Relaxed structures: amorphous W61Ir34Zr5

A learned potential made each cell by melting and quenching, and DFT then relaxed it at 0 K.

A cell of the glass, with its volume free (34 Ir, 61 W and 5 Zr atoms), relaxed in r2SCAN:
100
Lattice="11.7472 0 0 0 11.7472 0 0 0 11.7472" pbc="T T T"
Ir 2.163 2.501 0.236
Ir 6.912 0.997 0.254
Zr 9.401 11.712 0.483
W 6.74 3.933 0.619
W 4.663 2.289 0.846
W 1.424 7.686 0.842
Ir 9.865 8.336 0.832
W 10.824 5.794 0.867
Zr 4.551 8.437 1.037
W 3.562 5.224 1.125
Ir 9.263 3.647 1.27
Ir 2.349 10.282 1.307
W 8.262 6.231 1.576
W 0.731 0.604 1.759
W 0.033 3.375 2.016
W 7.828 9.008 2.201
Ir 6.128 11.015 2.188
Ir 5.807 5.905 2.274
Ir 10.49 10.474 2.499
W 7.345 1.905 2.581
W 1.011 5.759 2.648
W 2.463 3.301 2.719
W 3.279 0.816 2.792
Ir 10.07 1.438 2.781
W 5.163 3.521 3.009
Ir 11.61 8.185 2.984
Ir 2.556 8.198 3.059
Ir 7.856 4.405 3.631
Ir 5.255 7.97 3.749
W 1.141 10.491 3.694
W 8.274 11.413 3.672
W 3.41 5.77 3.837
W 4.017 10.245 3.753
W 10.289 3.836 4.17
W 7.584 6.988 4.154
W 0.971 1.722 4.3
W 10.169 6.499 4.288
Ir 9.233 9.107 4.384
W 5.46 0.642 4.528
W 1.151 4.41 5.015
Ir 3.668 3.029 5.116
W 1.135 7.02 5.146
W 6.726 9.637 5.11
W 8.737 1.841 5.241
W 5.509 5.342 5.154
Zr 10.781 11.531 5.312
W 6.408 2.848 5.438
Ir 2.774 0.28 5.469
Ir 3.438 8.123 5.533
W 11.008 8.461 6.264
W 1.636 9.771 6.261
Ir 11.203 2.793 6.44
Zr 8.132 5.13 6.528
Ir 10.952 5.414 6.533
Ir 8.384 7.899 6.528
W 7.281 0.065 6.574
W 3.188 5.615 6.589
W 5.688 7.508 6.719
W 4.69 10.218 6.689
W 4.625 1.214 7.101
W 2.068 2.539 7.083
Ir 0.625 0.359 7.398
W 4.853 3.741 7.682
Ir 9.599 10.302 7.679
W 9.765 1.176 7.791
W 7.268 2.339 7.902
W 0.988 6.854 7.912
Ir 3.115 8.243 8.13
W 7.172 9.623 8.191
Ir 9.534 3.693 8.401
W 2.895 10.957 8.548
Ir 9.981 7.251 8.569
W 0.313 9.393 8.618
Ir 4.763 6.151 8.747
Ir 2.183 4.512 8.812
W 7.336 7.121 8.943
Ir 5.517 11.43 9.003
W 0.407 2.449 9.285
W 6.885 4.56 9.419
W 3.205 1.832 9.455
W 11.327 5.093 9.545
Ir 8.153 0.051 9.635
W 10.972 11.66 9.708
W 5.001 8.829 9.77
W 5.846 2.083 10.001
W 9.535 9.246 10.163
Ir 0.153 7.441 10.435
W 4.137 4.13 10.529
W 3.019 6.77 10.531
W 8.701 2.627 10.622
W 2.247 9.331 10.56
W 8.903 5.562 10.758
Ir 1.495 0.259 10.919
W 5.803 6.156 11.265
W 6.757 10.276 11.348
Ir 7.513 7.981 11.424
W 1.304 4.872 11.497
Zr 4.159 11.423 11.474
Ir 11.021 2.087 11.59
Ir 11.677 10.006 11.643

A cell of the glass, with its volume free (34 Ir, 61 W and 5 Zr atoms), relaxed in r2SCAN:
100
Lattice="11.7332 0 0 0 11.7332 0 0 0 11.7332" pbc="T T T"
Ir 2.887 1.615 0.03
Ir 5.504 6.733 0.027
Ir 8.985 9.007 0.04
W 4.648 3.962 0.12
W 0.987 9.803 0.403
W 9.314 2.488 0.454
Ir 2.022 4.184 0.536
Zr 6.269 9.81 0.582
W 10.433 5.045 0.812
W 11.219 7.549 0.935
Ir 6.821 2.719 1
Ir 0.55 0.664 1.226
W 8.083 6.896 1.365
Ir 3.705 8.891 1.356
Ir 3.463 6.274 1.664
Ir 9.73 0.436 2.061
Ir 4.626 1.607 2.137
Ir 6.147 5.119 2.121
Zr 2.702 11.28 2.327
Ir 11.059 2.851 2.413
Ir 8.605 4.36 2.528
W 5.666 7.733 2.638
W 7.223 0.501 2.652
W 8.595 9.04 2.654
Ir 11.099 9.801 2.666
W 3.844 4.038 2.838
Zr 1.027 5.315 2.811
W 1.96 2.301 2.91
W 1.565 8.337 2.897
W 10.261 7.136 3.419
W 6.56 2.923 3.65
Ir 6.466 9.958 3.812
Ir 0.054 0.573 3.871
Ir 7.629 6.552 4.03
W 3.372 6.845 4.151
Ir 3.789 9.693 4.237
W 5.01 0.276 4.306
W 9.37 2.099 4.295
Ir 10.549 4.697 4.327
W 9.107 11.113 4.408
W 5.328 5.1 4.842
Ir 1.025 9.948 4.806
W 4.166 2.582 5.011
W 2.374 0.407 5.093
W 0.536 2.971 5.151
Ir 2.544 4.641 5.3
Ir 5.461 7.864 5.269
Ir 10.405 8.893 5.251
W 8.137 4.126 5.446
Ir 7.171 1.037 5.629
Zr 0.655 6.716 5.655
W 7.92 8.724 5.68
Ir 9.373 6.465 6.091
W 10.737 0.747 6.232
W 6.035 10.386 6.542
W 6.76 6.083 6.732
Zr 3.193 9.385 6.842
W 10.597 4.159 6.858
Ir 4.74 0.875 7.013
Ir 2.369 2.248 6.991
Ir 8.665 11.029 7.105
W 6.402 3.19 7.217
W 3.813 6.61 7.175
Ir 0.274 8.906 7.311
Ir 1.337 11.463 7.446
W 8.898 2.277 7.461
W 4.053 4.17 7.486
W 1.358 4.71 7.748
Ir 5.929 8.212 7.92
W 9.196 8.37 8.015
W 0.065 2.035 8.277
Ir 11.021 6.436 8.279
W 8.448 5.185 8.446
W 10.785 10.827 8.501
W 6.885 0.666 8.558
W 1.746 7.257 8.682
W 3.232 0.525 9.07
W 5.847 5.315 9.314
W 5.201 10.48 9.279
W 4.745 2.704 9.505
Ir 2.157 9.69 9.455
W 8.081 10.248 9.624
W 9.65 1.083 9.7
W 2.061 3.078 9.694
W 10.196 3.94 9.761
W 4.247 8.007 9.888
W 7.431 2.879 9.95
W 3.291 5.457 10.053
W 7.21 7.735 10.057
W 11.339 8.771 10.055
W 0.831 0.217 10.27
W 9.598 6.726 10.52
W 0.465 5.624 10.619
W 5.388 0.939 11.32
W 0.072 2.608 11.365
W 7.691 4.97 11.391
W 3.518 10.709 11.36
W 10.424 11.075 11.519
W 2.012 7.496 11.584
Ir 7.848 0.34 11.661

A cell of the glass, with its volume free (34 Ir, 61 W and 5 Zr atoms), relaxed in r2SCAN:
100
Lattice="11.7253 0 0 0 11.7253 0 0 0 11.7253" pbc="T T T"
W 7.412 11.333 0.082
Ir 11.079 4.325 0.245
W 4.554 11.188 0.299
Ir 6.655 6.046 0.369
W 3.713 6.697 0.632
W 3.221 2.239 0.735
W 7.95 8.628 0.779
Ir 5.802 1.732 0.866
W 9.744 2.074 1.01
W 9.994 10.663 1.048
Ir 2.036 4.56 1.249
W 1.984 11.722 1.289
W 7.656 3.583 1.548
Ir 1.429 7.444 1.581
W 8.871 5.923 1.686
W 4.882 4.495 1.782
W 0.618 9.752 2.003
Ir 7.937 0.679 2.316
W 3.52 9.379 2.282
Ir 0.758 2.419 2.411
W 11.635 5.566 2.377
W 5.562 7.181 2.495
Ir 10.268 8.105 2.485
W 6.053 9.913 2.548
Ir 4.227 0.518 2.865
W 10.7 0.525 3.091
W 10.058 3.688 3.149
W 5.953 2.543 3.443
W 2.75 6.073 3.408
Ir 7.861 7.749 3.407
W 8.702 10.204 3.402
W 3.049 3.012 3.502
W 1.717 0.162 3.893
Ir 7.587 4.845 3.96
W 0.391 7.424 4.295
W 4.874 5.148 4.429
W 9.852 6.071 4.401
Ir 11.183 9.924 4.392
Ir 6.608 0.146 4.482
W 8.413 2.164 4.471
Ir 0.811 4.338 4.639
Ir 2.091 9.486 4.639
W 4.412 10.53 4.811
Ir 4.396 7.824 4.861
W 11.084 2.061 5.133
Ir 6.793 9.364 5.322
W 4.655 1.631 5.622
W 9.587 8.425 5.679
Zr 7.147 6.73 5.849
W 9.05 11.204 5.849
Ir 1.841 1.932 5.871
W 6.208 3.824 6.135
W 3.243 4.091 6.082
W 2.32 6.611 6.059
W 0.248 11.416 6.229
Ir 11.342 6.122 6.563
Ir 7.205 1.458 6.707
Zr 9.249 4.276 6.653
W 0.578 8.588 6.78
Ir 3.351 9.255 6.917
Ir 4.728 6.092 7.071
W 3.103 0.122 7.215
Ir 5.64 11.068 7.162
W 0.543 3.806 7.315
Ir 9.978 1.587 7.429
Ir 7.977 9.19 7.677
W 5.593 8.359 7.867
W 10.535 10.355 8.109
W 9.682 7.345 8.234
Ir 7.221 5.546 8.269
W 2.921 2.407 8.395
Ir 5.016 3.847 8.505
W 7.742 3.022 8.612
W 2.542 5.197 8.574
Ir 1.482 10.349 8.563
W 8.07 11.663 8.581
W 0.5 1.092 8.701
W 2.822 7.742 8.932
Ir 11.35 5.443 9.241
Ir 0.181 8.201 9.428
Ir 4.039 10.068 9.435
Zr 5.405 1.114 9.471
W 10.456 2.981 9.609
W 5.052 6.34 9.716
W 6.517 10.025 9.859
Ir 7.419 7.603 9.953
W 9.268 9.571 10.237
W 2.571 0.442 10.345
W 9.905 0.505 10.288
W 1.314 3.415 10.285
Zr 8.801 5.141 10.436
W 0.161 10.537 10.838
Ir 7.906 2.086 10.913
Ir 3.608 4.463 10.895
W 1.46 6.246 10.889
W 6.006 3.813 10.981
W 2.321 9.123 11.301
W 0.317 1.525 11.639
Zr 10.67 7.525 11.668
W 5.346 8.595 11.653

A cell of the glass, with its volume free (34 Ir, 61 W and 5 Zr atoms), relaxed in r2SCAN:
100
Lattice="11.7311 0 0 0 11.7311 0 0 0 11.7311" pbc="T T T"
Ir 0.765 5.133 0.02
W 8.649 3.217 0.168
W 2.554 3.384 0.189
W 4.606 8.258 0.152
W 6.844 10.464 0.215
W 11.052 2.121 0.344
Zr 5.825 4.426 0.333
Ir 4.665 1.808 0.64
Ir 4.335 10.969 0.561
Ir 2.247 7.465 0.715
Ir 6.992 7.746 0.909
W 9.224 9.627 1.065
W 11.689 11.159 1.064
W 8.925 0.535 1.627
W -0.001 8.488 1.579
Zr 10.523 5.365 1.753
Ir 2.317 10.036 1.852
Ir 1.948 0.981 2.026
Ir 7.852 5.323 1.968
Ir 6.843 2.703 2.134
Ir 6.284 0.217 2.311
Ir 0.778 3.3 2.269
W 4.417 6.329 2.263
W 3.742 3.181 2.548
W 1.809 5.637 2.604
Ir 9.448 3.032 2.739
Ir 9.185 7.617 2.708
Ir 4.989 9.226 2.68
W 11.237 1.129 3.122
W 7.546 9.884 3.237
W 3.935 0.212 3.288
W 2.204 8.063 3.385
W 6.764 7.212 3.556
W 10.175 10.116 3.633
W 5.942 4.737 3.829
W 11.338 7.583 4.101
W 0.966 10.474 4.086
W 8.692 0.673 4.165
W 11.547 4.483 4.291
W 8.808 5.23 4.576
W 4.932 2.35 4.71
Ir 3.458 4.618 4.663
W 4.212 7.131 4.747
Ir 7.532 2.839 4.758
Zr 1.703 1.977 4.889
Ir 6.331 0.134 5.083
W 3.655 10.009 5.076
Ir 10.212 2.703 5.324
Ir 1.429 6.141 5.293
W 6.176 9.069 5.318
W 8.696 7.809 5.522
W 10.792 0.127 5.664
Ir 11.004 9.137 6.231
W 8.438 10.441 6.249
W 3.704 0.587 6.262
Ir 6.41 6.443 6.275
W 1.947 8.517 6.306
W 10.525 5.967 6.449
W 6.678 3.97 6.79
W 1.221 11.283 6.907
W 8.322 1.329 7.018
W 3.635 3.272 7.004
W 0.892 4.029 6.982
W 3.314 5.986 7.031
W 4.695 8.254 7.348
W 5.651 10.861 7.313
Ir 11.401 1.791 7.523
Ir 9.244 3.866 7.452
Ir 7.297 8.635 7.827
W 0.741 6.758 7.898
W 5.706 1.81 8.021
W 8.089 6.086 8.227
Ir 3.243 10.325 8.219
W 10.087 10.903 8.269
W 2.295 1.614 8.413
W 10.043 7.956 8.476
Ir 5.124 5.175 8.638
Ir 0.735 9.36 8.573
Ir 7.468 11.374 9.109
W 2.244 4.768 9.186
W 3.028 7.638 9.244
W 9.622 1.981 9.435
W 7.424 3.541 9.431
Zr 10.55 4.988 9.627
W 0.177 0.239 9.772
Ir 5.371 9.523 9.755
W 4.588 0.257 9.882
Ir 0.533 2.903 9.946
W 4.329 2.988 9.929
W 6.077 7.053 10.013
W 8.207 8.921 10.241
W 0.54 7.337 10.524
Ir 10.929 9.578 10.678
Zr 2.166 9.952 10.847
Ir 8.043 5.683 10.943
Ir 2.341 0.99 11.037
W 6.878 1.511 10.967
W 9.374 11.682 10.975
Ir 3.728 5.733 11.115
W 9.783 7.331 11.65

A cell of the glass, with its volume free (34 Ir, 61 W and 5 Zr atoms), relaxed in r2SCAN:
100
Lattice="11.7113 0 0 0 11.7113 0 0 0 11.7113" pbc="T T T"
W 9.04 5.913 0.187
W 3.175 9.626 0.178
W 10.551 3.765 0.419
W 7.408 7.877 0.399
W 5.994 10.042 0.647
Ir 11.66 6.448 0.7
W 4.571 0.614 0.765
W 7.905 3.592 0.939
W 4.649 7.563 0.851
W 3.818 5.007 1.099
W 7.348 0.909 1.271
W 10.218 8.544 1.389
Ir 5.327 2.998 1.579
W 1.929 0.146 1.744
Ir 2.672 2.727 1.707
W 1.883 7.786 1.676
Ir 10.076 11.492 1.882
Ir 0.06 2.098 2.177
W 6.361 5.713 2.239
W 8.033 9.841 2.37
Ir 0.548 9.989 2.565
Ir 9.258 2.325 2.691
Ir 10.145 4.996 2.653
W 3.718 9.907 2.71
Zr 1.136 4.862 2.853
W 8.527 7.131 2.933
Ir 3.765 6.717 3.204
Ir 5.976 11.225 3.202
W 5.959 8.406 3.258
Ir 11.45 7.325 3.388
W 3.999 1.071 3.468
W 6.686 2.481 3.65
Zr 3.983 4.145 3.954
Ir 8.326 0.231 4.085
W 1.647 2.115 4.175
W 1.963 8.695 4.238
W 11.007 0.548 4.279
W 8.331 4.467 4.411
Zr 9.969 9.529 4.386
W 10.923 3.156 4.644
W 1.813 11.311 4.839
W 6.252 6.023 4.949
Ir 1.901 6.254 5.149
W 4.333 10.566 5.332
W 10.858 5.611 5.361
Ir 8.665 7.169 5.489
W 4.433 7.827 5.531
W 6.979 9.819 5.45
Ir 6.12 0.819 5.62
W 8.721 2.3 5.927
Ir 3.585 2.054 6.03
W 11.515 8.009 6.031
W 5.981 3.527 6.051
W 1.464 3.923 6.151
Ir 9.378 11.489 6.422
Ir 3.873 4.956 6.542
W 11.536 1.499 6.843
Ir 2.264 8.821 6.775
W 11.648 10.524 6.765
Ir 8.185 4.929 7.127
W 6.649 7.593 7.28
W 10.724 4.03 7.501
W 8.988 8.925 7.505
W 2.43 11.302 7.541
W 1.024 6.461 7.667
Ir 4.985 9.545 7.679
Ir 10.164 6.672 7.841
W 7.181 11.169 7.804
W 4.853 0.76 8
Ir 3.744 7.049 8.041
Ir 7.06 2.414 8.112
W 2.08 2.043 8.25
Ir 4.398 3.247 8.469
W 6.012 5.183 8.486
Ir 9.443 1.501 8.574
Ir 0.137 8.811 8.769
W 1.919 4.452 8.942
Ir 0.312 0.156 9.196
Ir 9.685 10.667 9.217
Ir 2.874 9.316 9.357
Ir 7.948 6.698 9.466
W 11.372 2.788 9.614
W 8.577 3.886 9.832
W 7.261 9.358 9.752
Ir 11.095 5.43 9.984
W 5.236 7.749 9.992
W 4.989 10.823 9.997
W 7.248 0.548 10.342
Ir 3.912 5.38 10.338
W 2.677 0.216 10.377
W 9.962 8.045 10.388
Zr 1.831 7.157 10.526
W 5.963 2.825 10.566
Ir 3.336 2.623 10.764
W 6.393 5.395 11.321
Zr 0.23 10.188 11.351
W 9.71 1.349 11.47
W 0.833 1.602 11.523
W 1.408 4.305 11.529
W 8.86 10.398 11.595

A cell of the glass, with its volume free (34 Ir, 61 W and 5 Zr atoms), relaxed in r2SCAN:
100
Lattice="11.7256 0 0 0 11.7256 0 0 0 11.7256" pbc="T T T"
W 0.514 8.494 0.028
W 7.587 9.532 0.279
Ir 1.698 1.282 0.378
Ir 4.263 7.939 0.484
Ir 5.031 10.34 0.69
Ir 8.308 0.276 0.91
W 10.225 10.004 0.996
W 9.091 3.081 1.238
W 5.069 5.628 1.186
W 10.863 0.822 1.263
Zr 6.263 2.446 1.348
W 11.722 3.36 1.269
W 9.029 7.448 1.313
W 0.154 6.055 1.446
W 3.14 3.052 1.592
Ir 7.541 5.323 1.654
W 1.36 10.556 1.873
Ir 6.485 7.936 2.101
Ir 2.049 8.028 2.088
W 3.849 0.476 2.327
Ir 2.639 5.341 2.366
W 6.311 11.07 2.741
W 11.066 8.25 2.828
W 1.27 1.579 3.008
W 10.016 5.136 3.035
Ir 3.887 9.637 3.039
W 8.563 9.828 3.082
W 8.391 1.081 3.275
Ir 5.043 4.153 3.395
Ir 10.487 2.39 3.626
Ir 4.318 6.969 3.643
W 11.294 11.234 3.581
W 0.755 4.184 3.749
W 7.787 3.833 3.859
Ir 8.593 7.274 3.977
Ir 5.995 1.814 4.148
W 1.882 6.708 4.438
W 3.403 2.257 4.514
W 6.126 8.846 4.524
W 2.211 11.246 4.477
W 6.452 6.094 4.648
Ir 0.873 9.013 4.719
W 4.751 11.355 4.97
W 11.021 6.497 5.112
W 9.9 9.24 5.18
W 9.887 0.437 5.541
W 7.341 11.234 5.498
W 3.439 8.836 5.568
W 0.674 1.75 5.798
W 10.362 3.554 5.931
W 7.982 2.171 5.993
Ir 5.884 3.954 6.039
W 1.378 4.738 6.148
W 3.885 5.778 6.129
W 8.658 5.513 6.214
Ir 7.702 8.391 6.487
W 0.327 10.661 6.564
W 2.899 0.363 6.858
W 5.474 1.423 6.913
Ir 3.161 3.12 6.896
W 1.219 7.556 7.12
W 5.468 9.865 7.23
W 10.194 7.931 7.522
Ir 9.47 10.448 7.547
Ir 11.113 5.508 7.625
Ir 3.908 7.699 7.829
Zr 6.298 6.466 7.883
W 9.949 1.412 7.988
W 7.745 3.477 8.143
W 0.439 3.093 8.165
Ir 2.465 9.934 8.156
Ir 7.408 0.239 8.274
Ir 4.915 4.166 8.526
Ir 0.774 0.429 8.623
W 2.413 5.355 8.696
Ir 4.642 11.616 8.934
Ir 8.74 6.24 8.96
W 11.7 9.395 9.018
W 7.658 9.218 9.065
Zr 2.785 2.096 9.524
Ir 9.98 3.941 9.457
W 5.91 2.14 9.679
W 11.656 6.611 9.904
W 2.367 7.936 9.904
W 5.192 8.887 9.885
Ir 4.555 6.272 10.138
W 9.499 11.069 10.154
W 8.476 1.877 10.457
W 11.236 1.941 10.559
Ir 9.664 8.204 10.584
Ir 0.851 4.276 10.659
Zr 7.094 4.602 10.705
W 6.594 11.511 10.736
Ir 7.062 7.23 10.917
Zr 2.908 10.637 10.923
W 0.227 11.071 10.948
Ir 4.384 3.82 11.2
Ir 4.424 1.115 11.571
W 9.887 5.3 11.668
W 2.396 6.068 11.67
